Relaxed crystal structures

Li2MgGeSe4 (I-42m), relaxed in r2SCAN+rVV10:
{"group": "I-42m", "cell": {"a": 5.714, "c": 11.599}, "sites": [["Ge", "2a", 0, 0, 0], ["Mg", "2b", 0, 0, 0.5], ["Li", "4d", 0, 0.5, 0.25], ["Se", "8i", 0.2326, 0.2326, 0.1238]]}

NaLiMgGeSe4 (I-4), relaxed in r2SCAN+rVV10:
{"group": "I-4", "cell": {"a": 6.534, "c": 9.325}, "sites": [["Ge", "2a", 0, 0, 0], ["Na", "2b", 0, 0, 0.5], ["Li", "2c", 0, 0.5, 0.25], ["Mg", "2d", 0, 0.5, 0.75], ["Se", "8g", 0.2124, 0.2145, 0.1375]]}

NaLiMgSnSe4 (I-4), relaxed in r2SCAN+rVV10:
{"group": "I-4", "cell": {"a": 6.523, "c": 10.117}, "sites": [["Sn", "2a", 0, 0, 0], ["Na", "2b", 0, 0, 0.5], ["Li", "2c", 0, 0.5, 0.25], ["Mg", "2d", 0, 0.5, 0.75], ["Se", "8g", 0.2276, 0.2276, 0.1392]]}

Na6Mg3Si4Se12 (P2), relaxed in r2SCAN+rVV10:
{"group": "P2", "cell": {"a": 6.673, "b": 11.575, "c": 7.795, "beta": 106.41}, "sites": [["Na", "1a", 0, 0.333, 0], ["Mg", "1a", 0, 0.6649, 0], ["Mg", "1c", 0.5, 0.8354, 0], ["Mg", "1c", 0.5, 0.1657, 0], ["Na", "1b", 0, 0.1711, 0.5], ["Na", "1b", 0, 0.5075, 0.5], ["Na", "1d", 0.5, 0.6822, 0.5], ["Na", "1d", 0.5, -0.013, 0.5], ["Na", "1d", 0.5, 0.3293, 0.5], ["Si", "2e", 0.0505, -0.0025, 0.1521], ["Si", "2e", 0.5498, 0.5039, 0.1525], ["Se", "2e", 0.7442, 0.0025, 0.2277], ["Se", "2e", 0.2543, 0.1556, 0.242], ["Se", "2e", 0.2389, 0.8308, 0.2204], ["Se", "2e", 0.2531, 0.5108, 0.2402], ["Se", "2e", 0.7466, 0.6676, 0.23], ["Se", "2e", 0.7288, 0.3359, 0.2384]]}
